Relaxed structures from a DFT study of SiH3Cl adsorbed on W(110)

They can include metastable forms and reference structures, such as a clean host or a free molecule. Learned potentials proposed many of the starting structures, and made any amorphous part.

A slab (ClH3SiW64), relaxed in rev-vdW-DF2 with the first 32 atoms held:
69
Lattice="10.9878 0 0 -3.6626 10.3594 0 0 0 25" pbc="T T F"
W 0 0 6
W 2.747 0 6
W 5.494 0 6
W 8.241 0 6
W -0.916 2.59 6
W 1.831 2.59 6
W 4.578 2.59 6
W 7.325 2.59 6
W -1.831 5.18 6
W 0.916 5.18 6
W 3.663 5.18 6
W 6.41 5.18 6
W -2.747 7.769 6
W 0 7.769 6
W 2.747 7.769 6
W 5.494 7.769 6
W 0.916 1.295 8.243
W 3.663 1.295 8.243
W 6.41 1.295 8.243
W 9.156 1.295 8.243
W 0 3.885 8.243
W 2.747 3.885 8.243
W 5.494 3.885 8.243
W 8.241 3.885 8.243
W -0.916 6.475 8.243
W 1.831 6.475 8.243
W 4.578 6.475 8.243
W 7.325 6.475 8.243
W -1.831 9.064 8.243
W 0.916 9.064 8.243
W 3.663 9.064 8.243
W 6.41 9.064 8.243
W 2.739 0.005 10.475
W 5.488 0.004 10.496
W 8.239 0.002 10.486
W -0.903 2.581 10.495
W 1.845 2.591 10.492
W 4.596 2.603 10.469
W 7.332 2.587 10.487
W -1.826 5.174 10.487
W 0.913 5.181 10.486
W 3.657 5.186 10.495
W 6.41 5.179 10.497
W 8.234 7.748 10.469
W -0.006 7.774 10.496
W 2.741 7.774 10.492
W 5.486 7.772 10.495
W 7.329 10.346 10.492
W 2.743 3.911 12.641
W 5.499 3.89 12.646
W 7.322 6.468 12.646
W 6.384 9.06 12.641
W 0.852 1.34 12.721
W 3.699 1.316 12.697
W 6.434 1.291 12.66
W 9.14 1.292 12.668
W -0.003 3.901 12.668
W 8.245 3.881 12.655
W -0.904 6.453 12.66
W 1.826 6.489 12.665
W 4.575 6.477 12.665
W -1.839 9.023 12.697
W 0.93 9.054 12.676
W 3.647 9.065 12.665
Si 2.372 0.265 14.549
H 3.552 1.552 14.498
H -2.111 9.085 14.498
H 0.96 1.263 14.579
Cl 2.591 0.111 16.595

A slab (ClH3SiW64), relaxed in rev-vdW-DF2 with the first 32 atoms held:
69
Lattice="10.9878 0 0 -3.6626 10.3594 0 0 0 25" pbc="T T F"
W 0 0 6
W 2.747 0 6
W 5.494 0 6
W 8.241 0 6
W -0.916 2.59 6
W 1.831 2.59 6
W 4.578 2.59 6
W 7.325 2.59 6
W -1.831 5.18 6
W 0.916 5.18 6
W 3.663 5.18 6
W 6.41 5.18 6
W -2.747 7.769 6
W 0 7.769 6
W 2.747 7.769 6
W 5.494 7.769 6
W 0.916 1.295 8.243
W 3.663 1.295 8.243
W 6.41 1.295 8.243
W 9.156 1.295 8.243
W 0 3.885 8.243
W 2.747 3.885 8.243
W 5.494 3.885 8.243
W 8.241 3.885 8.243
W -0.916 6.475 8.243
W 1.831 6.475 8.243
W 4.578 6.475 8.243
W 7.325 6.475 8.243
W -1.831 9.064 8.243
W 0.916 9.064 8.243
W 3.663 9.064 8.243
W 6.41 9.064 8.243
W 5.499 0.021 10.47
W 1.833 2.589 10.485
W 4.573 2.598 10.483
W 7.327 2.595 10.493
W 10.07 2.587 10.491
W 0.901 5.175 10.482
W 3.655 5.184 10.489
W 6.407 5.181 10.49
W 9.149 5.176 10.487
W -2.738 7.765 10.495
W 0.009 7.755 10.497
W 2.744 7.786 10.488
W 5.494 7.769 10.485
W -0.907 10.355 10.498
W 4.582 10.357 10.491
W 7.324 10.358 10.487
W 6.408 1.285 12.648
W -0.013 3.871 12.638
W 7.311 6.474 12.646
W 0.891 1.307 12.656
W 3.652 1.315 12.676
W 9.148 1.288 12.667
W 2.744 3.868 12.662
W 5.477 3.873 12.654
W 8.226 3.874 12.654
W 1.874 6.435 12.689
W -0.934 6.457 12.723
W 4.6 6.477 12.657
W -1.863 9.086 12.659
W 0.926 9.088 12.719
W 3.673 9.07 12.659
W 6.41 9.069 12.662
H -0.326 10.011 13.794
H 1.929 6.277 14.55
Si 1.133 7.726 14.783
Cl -0.844 6.757 15.297
H 1.648 7.913 16.176

A slab (ClH3SiW64), relaxed in rev-vdW-DF2 with the first 32 atoms held:
69
Lattice="10.9878 0 0 -3.6626 10.3594 0 0 0 25" pbc="T T F"
W 0 0 6
W 2.747 0 6
W 5.494 0 6
W 8.241 0 6
W -0.916 2.59 6
W 1.831 2.59 6
W 4.578 2.59 6
W 7.325 2.59 6
W -1.831 5.18 6
W 0.916 5.18 6
W 3.663 5.18 6
W 6.41 5.18 6
W -2.747 7.769 6
W 0 7.769 6
W 2.747 7.769 6
W 5.494 7.769 6
W 0.916 1.295 8.243
W 3.663 1.295 8.243
W 6.41 1.295 8.243
W 9.156 1.295 8.243
W 0 3.885 8.243
W 2.747 3.885 8.243
W 5.494 3.885 8.243
W 8.241 3.885 8.243
W -0.916 6.475 8.243
W 1.831 6.475 8.243
W 4.578 6.475 8.243
W 7.325 6.475 8.243
W -1.831 9.064 8.243
W 0.916 9.064 8.243
W 3.663 9.064 8.243
W 6.41 9.064 8.243
W 8.249 0.013 10.464
W -0.914 2.589 10.495
W 1.841 2.581 10.496
W 4.578 2.601 10.473
W 7.321 2.595 10.491
W 0.907 5.168 10.465
W 3.652 5.184 10.497
W 6.397 5.189 10.493
W 9.15 5.182 10.491
W 0.002 7.769 10.506
W 2.748 7.769 10.465
W 5.487 7.778 10.497
W 8.23 7.766 10.473
W -3.651 10.353 10.496
W -0.905 10.352 10.504
W 1.832 10.357 10.506
W 6.416 1.33 12.641
W 9.158 1.305 12.649
W 2.749 3.849 12.647
W -0.009 3.88 12.649
W -0.947 6.456 12.641
W 6.444 9.074 12.647
W 0.866 1.33 12.656
W 3.671 1.31 12.691
W 5.476 3.893 12.658
W 8.227 3.895 12.66
W 1.789 6.439 12.714
W 4.592 6.465 12.703
W 7.311 6.488 12.658
W 0.966 9.029 12.695
W -1.843 9.051 12.691
W 3.682 9.116 12.714
H 1.692 6.356 14.524
H 3.725 9.23 14.525
Si 2.946 7.628 14.568
Cl -0.365 9.97 14.602
H 2.917 7.648 16.055
